Relaxed surfaces of Mn3Ni12Sb (P4/mmm)

Miller indices refer to the conventional cell with roughly a = 3.6 Å, c = 14.4 Å. A slab's termination, or an adsorbate's site, needn't be the most stable one. Unless it was free, the lattice is the bulk crystal's, which may come from another functional.

A (114) slab (12 Mn, 48 Ni and 4 Sb atoms, net moment 67.7 μB), relaxed in RPBE:
64
Lattice="5.1826 0 0 0 17.8228 0 0 0 20.7439" pbc="T T F"
Sb 0 5.894 6.878
Mn 2.591 1.371 7.148
Ni 1.292 3.575 7.219
Ni 3.89 3.575 7.219
Ni 2.591 5.927 7.205
Mn 2.591 10.368 7.199
Mn 0 14.782 7.2
Ni 0 1.373 7.272
Ni 1.306 8.177 7.298
Ni 3.876 8.177 7.298
Ni 0 10.37 7.319
Ni 1.291 12.572 7.318
Ni 3.892 12.572 7.318
Ni 2.591 14.789 7.317
Ni 1.3 16.986 7.311
Ni 3.883 16.986 7.311
Ni 1.308 2.075 9.268
Ni 3.875 2.075 9.268
Ni 0 4.438 9.282
Sb 2.591 4.405 9.319
Ni 1.271 6.684 9.322
Ni 3.911 6.684 9.322
Ni 2.591 8.881 9.317
Ni 1.308 11.08 9.332
Ni 3.874 11.08 9.332
Ni 0 13.304 9.33
Mn 2.591 13.293 9.346
Ni 1.282 15.495 9.329
Ni 3.9 15.495 9.329
Mn 0 17.703 9.337
Ni 2.591 17.722 9.329
Mn 0 8.89 9.351
Ni 1.32 0.59 11.421
Ni 3.863 0.59 11.421
Sb 0 2.868 11.425
Ni 0 7.374 11.415
Mn 2.591 7.394 11.407
Ni 1.309 9.601 11.415
Ni 3.873 9.601 11.415
Mn 0 11.803 11.398
Ni 2.591 11.793 11.413
Ni 1.283 14.017 11.412
Ni 3.899 14.017 11.412
Ni 0 16.215 11.427
Mn 2.591 16.207 11.393
Ni 2.591 2.836 11.462
Ni 1.284 5.198 11.476
Ni 3.899 5.198 11.476
Ni 1.291 8.11 13.433
Ni 3.891 8.11 13.433
Ni 0 10.307 13.427
Ni 1.301 12.525 13.426
Ni 3.882 12.525 13.426
Ni 2.591 14.727 13.425
Ni 1.285 16.919 13.446
Ni 3.898 16.919 13.446
Ni 0 1.346 13.539
Ni 1.299 3.699 13.525
Ni 3.883 3.699 13.525
Ni 2.591 5.901 13.472
Mn 2.591 10.315 13.544
Mn 0 14.729 13.545
Mn 0 5.903 13.596
Sb 2.591 1.38 13.866

A (114) slab with H added as an adsorbate (1 H, 12 Mn, 48 Ni and 4 Sb atoms, net moment 67.7 μB), relaxed in RPBE with the first 32 atoms held:
65
Lattice="5.1826 0 0 0 17.8228 0 0 0 20.7439" pbc="T T F"
Sb 0 5.894 5.628
Mn 2.591 1.371 5.898
Mn 2.591 10.368 5.949
Mn 0 14.782 5.95
Ni 0 1.373 6.022
Ni 1.292 3.575 5.969
Ni 3.89 3.575 5.969
Ni 2.591 5.927 5.955
Ni 1.306 8.177 6.048
Ni 3.876 8.177 6.048
Ni 0 10.37 6.069
Ni 1.291 12.572 6.068
Ni 3.892 12.572 6.068
Ni 2.591 14.789 6.067
Ni 1.3 16.986 6.061
Ni 3.883 16.986 6.061
Ni 1.308 2.075 8.018
Ni 3.875 2.075 8.018
Ni 0 4.438 8.032
Sb 2.591 4.405 8.069
Ni 1.271 6.684 8.072
Ni 3.911 6.684 8.072
Mn 0 8.89 8.101
Ni 2.591 8.881 8.067
Ni 1.308 11.08 8.082
Ni 3.874 11.08 8.082
Ni 0 13.304 8.08
Mn 2.591 13.293 8.096
Ni 1.282 15.495 8.079
Ni 3.9 15.495 8.079
Mn 0 17.703 8.087
Ni 2.591 17.722 8.079
Mn 0 11.8 10.147
Mn 2.591 16.201 10.14
Ni 1.319 0.586 10.17
Ni 3.863 0.586 10.17
Sb 0 2.866 10.18
Ni 1.287 5.192 10.216
Ni 3.896 5.192 10.216
Ni 0 7.368 10.168
Mn 2.591 7.392 10.151
Ni 1.31 9.599 10.165
Ni 3.873 9.599 10.165
Ni 2.591 11.79 10.163
Ni 1.283 14.014 10.161
Ni 3.9 14.014 10.161
Ni 0 16.211 10.177
Ni 2.591 2.843 10.256
Ni 2.591 5.914 12.205
Ni 1.29 8.108 12.179
Ni 3.892 8.108 12.179
Ni 0 10.301 12.176
Ni 1.3 12.517 12.174
Ni 3.883 12.517 12.174
Ni 2.591 14.715 12.172
Ni 1.286 16.902 12.193
Ni 3.897 16.902 12.193
Ni 0 1.312 12.278
Ni 1.308 3.694 12.313
Ni 3.874 3.694 12.313
Mn 0 5.909 12.343
Mn 2.591 10.312 12.295
Mn 0 14.716 12.295
Sb 2.591 1.353 12.603
H 0 4.12 13.258

A (114) slab with H added as an adsorbate (1 H, 12 Mn, 48 Ni and 4 Sb atoms, net moment 67.4 μB), relaxed in RPBE with the first 32 atoms held:
65
Lattice="5.1826 0 0 0 17.8228 0 0 0 20.7439" pbc="T T F"
Sb 0 5.894 5.628
Mn 2.591 1.371 5.898
Mn 2.591 10.368 5.949
Mn 0 14.782 5.95
Ni 0 1.373 6.022
Ni 1.292 3.575 5.969
Ni 3.89 3.575 5.969
Ni 2.591 5.927 5.955
Ni 1.306 8.177 6.048
Ni 3.876 8.177 6.048
Ni 0 10.37 6.069
Ni 1.291 12.572 6.068
Ni 3.892 12.572 6.068
Ni 2.591 14.789 6.067
Ni 1.3 16.986 6.061
Ni 3.883 16.986 6.061
Ni 1.308 2.075 8.018
Ni 3.875 2.075 8.018
Ni 0 4.438 8.032
Sb 2.591 4.405 8.069
Ni 1.271 6.684 8.072
Ni 3.911 6.684 8.072
Mn 0 8.89 8.101
Ni 2.591 8.881 8.067
Ni 1.308 11.08 8.082
Ni 3.874 11.08 8.082
Ni 0 13.304 8.08
Mn 2.591 13.293 8.096
Ni 1.282 15.495 8.079
Ni 3.9 15.495 8.079
Mn 0 17.703 8.087
Ni 2.591 17.722 8.079
Mn 0 11.799 10.148
Mn 2.591 16.207 10.143
Ni 1.311 0.592 10.18
Ni 3.872 0.592 10.18
Ni 2.591 2.846 10.229
Sb 0 2.864 10.168
Ni 1.284 5.187 10.227
Ni 3.899 5.187 10.227
Ni 0 7.366 10.162
Mn 2.591 7.385 10.154
Ni 1.31 9.596 10.164
Ni 3.873 9.596 10.164
Ni 2.591 11.789 10.162
Ni 1.283 14.014 10.161
Ni 3.899 14.014 10.161
Ni 0 16.212 10.178
Ni 2.591 5.888 12.211
Ni 1.293 8.103 12.177
Ni 3.889 8.103 12.177
Ni 0 10.298 12.174
Ni 1.301 12.515 12.174
Ni 3.881 12.515 12.174
Ni 2.591 14.722 12.171
Ni 1.268 16.903 12.199
Ni 3.915 16.903 12.199
Ni 1.298 3.673 12.315
Ni 3.885 3.673 12.315
Mn 0 5.91 12.343
Mn 2.591 10.307 12.292
Mn 0 14.709 12.296
Ni 0 1.394 12.376
Sb 2.591 1.319 12.553
H 0 3.012 13.194

A (114) slab with H added as an adsorbate (1 H, 12 Mn, 48 Ni and 4 Sb atoms, net moment 67.3 μB), relaxed in RPBE with the first 32 atoms held:
65
Lattice="5.1826 0 0 0 17.8228 0 0 0 20.7439" pbc="T T F"
Sb 0 5.894 5.628
Mn 2.591 1.371 5.898
Mn 2.591 10.368 5.949
Mn 0 14.782 5.95
Ni 0 1.373 6.022
Ni 1.292 3.575 5.969
Ni 3.89 3.575 5.969
Ni 2.591 5.927 5.955
Ni 1.306 8.177 6.048
Ni 3.876 8.177 6.048
Ni 0 10.37 6.069
Ni 1.291 12.572 6.068
Ni 3.892 12.572 6.068
Ni 2.591 14.789 6.067
Ni 1.3 16.986 6.061
Ni 3.883 16.986 6.061
Ni 1.308 2.075 8.018
Ni 3.875 2.075 8.018
Ni 0 4.438 8.032
Sb 2.591 4.405 8.069
Ni 1.271 6.684 8.072
Ni 3.911 6.684 8.072
Mn 0 8.89 8.101
Ni 2.591 8.881 8.067
Ni 1.308 11.08 8.082
Ni 3.874 11.08 8.082
Ni 0 13.304 8.08
Mn 2.591 13.293 8.096
Ni 1.282 15.495 8.079
Ni 3.9 15.495 8.079
Mn 0 17.703 8.087
Ni 2.591 17.722 8.079
Mn 0 11.8 10.143
Mn 2.591 16.204 10.143
Ni 1.32 0.589 10.17
Ni 3.863 0.589 10.17
Ni 2.591 2.835 10.212
Sb 0 2.866 10.176
Ni 1.284 5.196 10.224
Ni 3.899 5.196 10.224
Ni 0 7.371 10.158
Mn 2.591 7.394 10.156
Ni 1.305 9.6 10.164
Ni 3.877 9.6 10.164
Ni 2.591 11.799 10.167
Ni 1.284 14.014 10.161
Ni 3.899 14.014 10.161
Ni 0 16.216 10.175
Ni 2.591 5.901 12.219
Ni 1.283 8.107 12.175
Ni 3.899 8.107 12.175
Ni 0 10.316 12.211
Ni 1.289 12.521 12.205
Ni 3.893 12.521 12.205
Ni 2.591 14.715 12.163
Ni 1.287 16.919 12.193
Ni 3.896 16.919 12.193
Ni 0 1.342 12.287
Ni 1.3 3.698 12.275
Ni 3.883 3.698 12.275
Mn 0 5.898 12.342
Mn 2.591 10.305 12.286
Mn 0 14.739 12.29
Sb 2.591 1.378 12.614
H 0 11.8 13.09

A (114) slab with CO added as an adsorbate (1 C, 12 Mn, 48 Ni, 1 O and 4 Sb atoms, net moment 67.2 μB), relaxed in RPBE with the first 32 atoms held:
66
Lattice="5.1826 0 0 0 17.8228 0 0 0 20.7439" pbc="T T F"
Sb 0 5.894 5.628
Mn 2.591 1.371 5.898
Mn 2.591 10.368 5.949
Mn 0 14.782 5.95
Ni 0 1.373 6.022
Ni 1.292 3.575 5.969
Ni 3.89 3.575 5.969
Ni 2.591 5.927 5.955
Ni 1.306 8.177 6.048
Ni 3.876 8.177 6.048
Ni 0 10.37 6.069
Ni 1.291 12.572 6.068
Ni 3.892 12.572 6.068
Ni 2.591 14.789 6.067
Ni 1.3 16.986 6.061
Ni 3.883 16.986 6.061
Ni 1.308 2.075 8.018
Ni 3.875 2.075 8.018
Ni 0 4.438 8.032
Sb 2.591 4.405 8.069
Ni 1.271 6.684 8.072
Ni 3.911 6.684 8.072
Mn 0 8.89 8.101
Ni 2.591 8.881 8.067
Ni 1.308 11.08 8.082
Ni 3.874 11.08 8.082
Ni 0 13.304 8.08
Mn 2.591 13.293 8.096
Ni 1.282 15.495 8.079
Ni 3.9 15.495 8.079
Mn 0 17.703 8.087
Ni 2.591 17.722 8.079
Mn 0 11.797 10.146
Mn 2.591 16.198 10.139
Ni 1.318 0.584 10.171
Ni 3.864 0.584 10.171
Sb 0 2.865 10.184
Ni 1.287 5.175 10.226
Ni 3.895 5.175 10.226
Ni 0 7.363 10.164
Mn 2.591 7.38 10.152
Ni 1.31 9.596 10.163
Ni 3.873 9.596 10.163
Ni 2.591 11.787 10.161
Ni 1.282 14.011 10.161
Ni 3.9 14.011 10.161
Ni 0 16.208 10.176
Ni 2.591 2.839 10.274
Ni 2.591 5.906 12.218
Ni 1.297 8.108 12.174
Ni 3.886 8.108 12.174
Ni 0 10.296 12.175
Ni 1.3 12.51 12.173
Ni 3.883 12.51 12.173
Ni 2.591 14.706 12.17
Ni 1.281 16.884 12.193
Ni 3.901 16.884 12.193
Ni 0 1.295 12.286
Mn 0 5.94 12.331
Mn 2.591 10.31 12.295
Mn 0 14.702 12.296
Ni 1.286 3.691 12.391
Ni 3.896 3.691 12.391
Sb 2.591 1.316 12.584
C 0 3.791 13.777
O 0 3.808 14.965

A (114) slab with CO added as an adsorbate (1 C, 12 Mn, 48 Ni, 1 O and 4 Sb atoms, net moment 67 μB), relaxed in RPBE with the first 32 atoms held:
66
Lattice="5.1826 0 0 0 17.8228 0 0 0 20.7439" pbc="T T F"
Sb 0 5.894 5.628
Mn 2.591 1.371 5.898
Mn 2.591 10.368 5.949
Mn 0 14.782 5.95
Ni 0 1.373 6.022
Ni 1.292 3.575 5.969
Ni 3.89 3.575 5.969
Ni 2.591 5.927 5.955
Ni 1.306 8.177 6.048
Ni 3.876 8.177 6.048
Ni 0 10.37 6.069
Ni 1.291 12.572 6.068
Ni 3.892 12.572 6.068
Ni 2.591 14.789 6.067
Ni 1.3 16.986 6.061
Ni 3.883 16.986 6.061
Ni 1.308 2.075 8.018
Ni 3.875 2.075 8.018
Ni 0 4.438 8.032
Sb 2.591 4.405 8.069
Ni 1.271 6.684 8.072
Ni 3.911 6.684 8.072
Mn 0 8.89 8.101
Ni 2.591 8.881 8.067
Ni 1.308 11.08 8.082
Ni 3.874 11.08 8.082
Ni 0 13.304 8.08
Mn 2.591 13.293 8.096
Ni 1.282 15.495 8.079
Ni 3.9 15.495 8.079
Mn 0 17.703 8.087
Ni 2.591 17.722 8.079
Mn 0.001 11.798 10.148
Mn 2.596 16.207 10.142
Ni 1.319 0.587 10.162
Ni 3.865 0.596 10.168
Ni 2.57 2.839 10.224
Sb 5.179 2.887 10.203
Ni 1.283 5.188 10.206
Ni 3.888 5.2 10.227
Ni 0.001 7.373 10.161
Mn 2.589 7.383 10.157
Ni 1.31 9.596 10.163
Ni 3.871 9.596 10.162
Ni 2.592 11.79 10.163
Ni 1.285 14.016 10.161
Ni 3.902 14.015 10.162
Ni 0.003 16.215 10.176
Ni 1.298 8.114 12.173
Ni 3.871 8.096 12.171
Ni 5.18 10.3 12.173
Ni 1.302 12.52 12.173
Ni 3.882 12.52 12.173
Ni 2.596 14.723 12.171
Ni 1.291 16.913 12.192
Ni 3.913 16.915 12.192
Ni 0.027 1.346 12.28
Ni 3.906 3.668 12.3
Ni 2.578 5.87 12.3
Mn 5.168 5.911 12.327
Mn 2.592 10.312 12.291
Mn 0.005 14.719 12.294
Ni 1.344 3.715 12.427
Sb 2.612 1.351 12.608
C 2.031 4.902 13.797
O 2.052 4.861 14.981
